Relaxed surfaces of Mg3B4Ag (P-6m2)

Miller indices refer to the conventional cell with roughly a = 3.1 Å, c = 11.5 Å. A slab's termination, or an adsorbate's site, needn't be the most stable one. Unless it was free, the lattice is the bulk crystal's, which may come from another functional.

A (0001) slab (1 Ag, 4 B and 3 Mg atoms), relaxed in RPBE with the first 3 atoms held:
8
Lattice="3.1155 0 0 -1.5577 2.6981 0 0 0 23.7131" pbc="T T F"
Mg 0 0 10.666
B 1.558 0.899 12.427
B 0 1.799 12.441
Mg 0 0 7.179
B 1.558 0.899 8.899
B 0 1.799 8.895
Mg 0 0 14.112
Ag 0 1.799 16.379

A (0001) slab with Cl added as an adsorbate (3 Ag, 12 B, 1 Cl and 9 Mg atoms), relaxed in RPBE with the first 15 atoms held:
25
Lattice="0 5.3962 0 -4.6732 2.6981 0 0 0 23.7131" pbc="T T F"
Ag -3.115 1.799 6.084
Ag 0 1.799 6.084
Ag -1.558 4.497 6.084
Mg 0 0 8.351
Mg -1.558 2.698 8.351
Mg -3.115 5.396 8.351
B -1.558 0.899 10.036
B -3.115 1.799 10.022
B 0 1.799 10.022
B -3.115 3.597 10.036
B 0 3.597 10.036
B -1.558 4.497 10.022
Mg 0 0 11.797
Mg -1.558 2.698 11.797
Mg -3.115 5.396 11.797
B -1.558 0.899 13.525
B -3.108 1.795 13.572
B -0.007 1.795 13.572
B -3.115 3.597 13.594
B 0 3.597 13.594
B -1.558 4.505 13.572
Mg -0.012 0.007 15.2
Mg -1.558 2.684 15.2
Mg -3.103 5.403 15.2
Cl -1.558 0.899 17.04

A (0001) slab with Cl added as an adsorbate (3 Ag, 12 B, 1 Cl and 9 Mg atoms), relaxed in RPBE with the first 15 atoms held:
25
Lattice="0 5.3962 0 -4.6732 2.6981 0 0 0 23.7131" pbc="T T F"
Ag -3.115 1.799 6.084
Ag 0 1.799 6.084
Ag -1.558 4.497 6.084
Mg 0 0 8.351
Mg -1.558 2.698 8.351
Mg -3.115 5.396 8.351
B -1.558 0.899 10.036
B -3.115 1.799 10.022
B 0 1.799 10.022
B -3.115 3.597 10.036
B 0 3.597 10.036
B -1.558 4.497 10.022
Mg 0 0 11.797
Mg -1.558 2.698 11.797
Mg -3.115 5.396 11.797
B -0.002 3.599 13.533
B -1.556 4.496 13.536
B -0.002 1.81 13.585
B -3.105 3.602 13.581
B -1.556 6.284 13.581
B -3.126 7.191 13.585
Mg -1.557 2.699 15.188
Mg -3.116 5.396 15.199
Mg -0.001 5.395 15.188
Cl -0.775 4.045 17.101

A (0001) slab with Cl added as an adsorbate (3 Ag, 12 B, 1 Cl and 9 Mg atoms), relaxed in RPBE with the first 15 atoms held:
25
Lattice="0 5.3962 0 -4.6732 2.6981 0 0 0 23.7131" pbc="T T F"
Ag -3.115 1.799 6.084
Ag 0 1.799 6.084
Ag -1.558 4.497 6.084
Mg 0 0 8.351
Mg -1.558 2.698 8.351
Mg -3.115 5.396 8.351
B -1.558 0.899 10.036
B -3.115 1.799 10.022
B 0 1.799 10.022
B -3.115 3.597 10.036
B 0 3.597 10.036
B -1.558 4.497 10.022
Mg 0 0 11.797
Mg -1.558 2.698 11.797
Mg -3.115 5.396 11.797
B -1.558 0.9 13.571
B -3.115 1.799 13.574
B 0 1.799 13.574
B -3.115 3.598 13.571
B 0 3.597 13.571
B -1.558 4.497 13.574
Mg 0 0 15.148
Mg -1.558 2.698 15.228
Mg -3.115 5.396 15.228
Cl 0 0 17.425

A (0001) slab with OH added as an adsorbate (3 Ag, 12 B, 1 H, 9 Mg and 1 O atoms), relaxed in RPBE with the first 15 atoms held:
26
Lattice="0 5.3962 0 -4.6732 2.6981 0 0 0 23.7131" pbc="T T F"
Ag -3.115 1.799 6.084
Ag 0 1.799 6.084
Ag -1.558 4.497 6.084
Mg 0 0 8.351
Mg -1.558 2.698 8.351
Mg -3.115 5.396 8.351
B -1.558 0.899 10.036
B -3.115 1.799 10.022
B 0 1.799 10.022
B -3.115 3.597 10.036
B 0 3.597 10.036
B -1.558 4.497 10.022
Mg 0 0 11.797
Mg -1.558 2.698 11.797
Mg -3.115 5.396 11.797
B -1.558 0.899 13.504
B -3.112 1.797 13.57
B -0.004 1.797 13.569
B -3.116 3.598 13.602
B 0 3.597 13.602
B -1.558 4.5 13.569
Mg -0.044 0.025 15.258
Mg -1.558 2.647 15.259
Mg -3.072 5.421 15.258
O -1.557 6.294 16.431
H -1.557 6.294 17.401
